Relaxed structures from a DFT study of the gas-phase protolysis WCl6 + N2H4 → W(NH2NH)Cl5 + HCl

They can include metastable forms and fragments. Learned potentials proposed many of the starting structures.

A free molecule (5 Cl, 3 H, 2 N and 1 W atoms, singlet), relaxed in ωB97X-D3(BJ):
11
pbc="F F F"
W -0.707 -0.115 -0.296
Cl 0.017 -2.096 -1.362
Cl -2.773 -0.879 -0.905
Cl -0.638 -1.345 1.677
Cl -2.032 1.547 0.674
Cl -0.254 0.989 -2.231
N 0.635 1.088 0.573
H 0.618 1.218 1.578
N 1.392 0.026 0.131
H 2.023 0.237 -0.635
H 1.719 -0.67 0.796

The reactants' complex (6 Cl, 4 H, 2 N and 1 W atoms, singlet), relaxed in ωB97X-D3(BJ):
13
pbc="F F F"
W 0.934 -0.4 -0.633
Cl 2.163 0.237 -2.477
Cl -0.879 -0.131 -2.013
Cl 1.005 2.005 -0.492
Cl -0.396 -2.219 0.151
Cl 2.159 -0.254 1.308
Cl 2.25 -2.253 -1.033
N -1.894 0.658 0.747
H -2.304 -0.17 0.321
H -1.893 1.379 0.029
N -0.529 0.343 0.996
H -0.094 1.178 1.381
H -0.521 -0.375 1.715
